Relaxed crystal structures

PbAl2Si2O8 (P-3), relaxed in r2SCAN:
{"group": "P-3", "cell": {"a": 5.224, "c": 7.617}, "sites": [["Pb", "1a", 0, 0, 0], ["Si", "2d", "1/3", "2/3", 0.2792], ["Al", "2d", "1/3", "2/3", 0.711], ["O", "2d", "1/3", "2/3", 0.4873], ["O", "6g", 0.4021, 0.4145, 0.2021]]}

Al2SnSi2O8 (P-3), relaxed in r2SCAN:
{"group": "P-3", "cell": {"a": 5.202, "c": 7.543}, "sites": [["Al", "2d", "1/3", "2/3", 0.2868], ["Sn", "1a", 0, 0, 0], ["Si", "2d", "1/3", "2/3", 0.7227], ["O", "2d", "1/3", "2/3", 0.5126], ["O", "6g", 0.0127, 0.4083, 0.8002]]}

Pb2Al6SnSi6O24 (P-3), relaxed in r2SCAN:
{"group": "P-3", "cell": {"a": 9.036, "c": 7.593}, "sites": [["Sn", "1a", 0, 0, 0], ["Pb", "2d", "1/3", "2/3", 0.0009], ["Si", "6g", 0.3329, 0.3331, 0.2786], ["Al", "6g", 0.3329, 0.333, 0.7117], ["O", "6g", 0.3326, 0.3322, 0.4874], ["O", "6g", 0.27, 0.1414, 0.2003], ["O", "6g", 0.6042, 0.8082, 0.2018], ["O", "6g", 0.9382, 0.4754, 0.2021]]}

NaLi2TaSi4O12 (C2), relaxed in r2SCAN:
{"group": "C2", "cell": {"a": 5.251, "b": 9.028, "c": 9.571, "beta": 92.87}, "sites": [["Na", "2a", 0, 0.5008, 0], ["Li", "2b", 0, 0.0108, 0.5], ["Li", "2b", 0, 0.6654, 0.5], ["Ta", "2b", 0, 0.3613, 0.5], ["Si", "4c", 0.138, 0.1672, 0.218], ["Si", "4c", 0.1416, 0.8306, 0.2152], ["O", "4c", 0.1368, -0.0008, 0.1522], ["O", "4c", 0.3897, 0.2436, 0.1527], ["O", "4c", 0.3888, 0.7534, 0.1467], ["O", "4c", 0.1436, 0.1723, 0.3839], ["O", "4c", 0.1676, 0.8304, 0.3826], ["O", "4c", 0.1446, 0.4903, 0.3821]]}

KLiTiSiO5 (P4/nmm), relaxed in r2SCAN:
{"group": "P4/nmm", "origin": 2, "cell": {"a": 6.479, "c": 10.306}, "sites": [["Li", "4d", 0, 0, 0], ["K", "4e", 0, 0, 0.5], ["Si", "4f", 0.75, 0.25, 0.2128], ["Ti", "2c", 0.25, 0.25, 0.2463], ["Ti", "2c", 0.25, 0.25, 0.8231], ["O", "8i", 0.25, 0.543, 0.3035], ["O", "8i", 0.25, 0.5437, 0.8783], ["O", "2c", 0.25, 0.25, 0.0823], ["O", "2c", 0.25, 0.25, 0.6567]]}

LiNbSiO5 (Cmme), relaxed in PBEsol:
{"group": "Cmme", "cell": {"a": 9.251, "b": 9.49, "c": 4.178}, "sites": [["Li", "4d", 0, 0, 0.5], ["Si", "4a", 0.25, 0, 0], ["Nb", "4g", 0, 0.25, 0.8726], ["O", "4g", 0, 0.25, 0.298], ["O", "16o", 0.144, 0.0996, 0.7836]]}

Li3TiTaSi2O10 (Cmme), relaxed in PBEsol:
{"group": "Cmme", "cell": {"a": 9.2, "b": 9.321, "c": 8.489}, "sites": [["Li", "4c", 0, 0, 0], ["Li", "4e", 0.25, 0.25, 0], ["Li", "4d", 0, 0, 0.5], ["Si", "8l", 0.25, 0, 0.2501], ["Ti", "4g", 0, 0.25, 0.2037], ["Ta", "4g", 0, 0.25, 0.6795], ["O", "4g", 0, 0.25, 0.4046], ["O", "4g", 0, 0.25, 0.8928], ["O", "16o", 0.1474, 0.1048, 0.1414], ["O", "16o", 0.144, 0.0976, 0.64]]}

Li5Ti2TaSi3O15 (Cmme), relaxed in r2SCAN:
{"group": "Cmme", "cell": {"a": 9.158, "b": 9.236, "c": 12.909}, "sites": [["Li", "8m", 0, 0.0048, 0.1661], ["Li", "8n", 0.2455, 0.25, 0.1662], ["Li", "4d", 0, 0, 0.5], ["Si", "4a", 0.25, 0, 0], ["Si", "8l", 0.25, 0, 0.3337], ["Ti", "4g", 0, 0.25, 0.9646], ["Ti", "4g", 0, 0.25, 0.3053], ["Ta", "4g", 0, 0.25, 0.6211], ["O", "4g", 0, 0.25, 0.0968], ["O", "4g", 0, 0.25, 0.4371], ["O", "4g", 0, 0.25, 0.7609], ["O", "16o", 0.1476, 0.1025, 0.9269], ["O", "16o", 0.1478, 0.1045, 0.262], ["O", "16o", 0.1443, 0.0969, 0.5937]]}

Pb2Al6SnSi6O24 (P-3), relaxed in r2SCAN:
{"group": "P-3", "cell": {"a": 5.217, "c": 22.777}, "sites": [["Sn", "1a", 0, 0, 0], ["Pb", "2c", 0, 0, 0.3326], ["Si", "2d", "1/3", "2/3", 0.0914], ["O", "2d", "1/3", "2/3", 0.161], ["Al", "2d", "1/3", "2/3", 0.2358], ["Si", "2d", "1/3", "2/3", 0.4261], ["O", "2d", "1/3", "2/3", 0.4957], ["Al", "2d", "1/3", "2/3", 0.5705], ["Si", "2d", "1/3", "2/3", 0.761], ["O", "2d", "1/3", "2/3", 0.8306], ["Al", "2d", "1/3", "2/3", 0.9054], ["O", "6g", 0.397, 0.4097, 0.0659], ["O", "6g", 0.4015, 0.4138, 0.4003], ["O", "6g", 0.4014, 0.4138, 0.7352]]}

Pb2Al6SnSi6O24 (P3), relaxed in r2SCAN:
{"group": "P3", "cell": {"a": 8.783, "c": 8.803}, "sites": [["Sn", "1a", 0, 0, 0.6628], ["Pb", "1b", "1/3", "2/3", 0.2145], ["Pb", "1c", "2/3", "1/3", 0.803], ["Si", "3d", 0.3364, 0.3329, 0.0625], ["Al", "3d", 0.3406, 0.3383, 0.4371], ["Si", "3d", 0.337, 0.0013, 0.5621], ["Al", "3d", 0.3259, -0.0052, 0.9409], ["O", "3d", 0.3475, 0.3732, 0.2428], ["O", "3d", 0.337, 0.0249, 0.7449], ["O", "3d", 0.2576, 0.1319, 0.0177], ["O", "3d", 0.5792, 0.7991, 0.0043], ["O", "3d", 0.9157, 0.4677, -0.0154], ["O", "3d", 0.754, 0.8754, 0.5157], ["O", "3d", 0.4086, 0.1945, 0.4929], ["O", "3d", 0.0866, 0.5346, 0.5058]]}
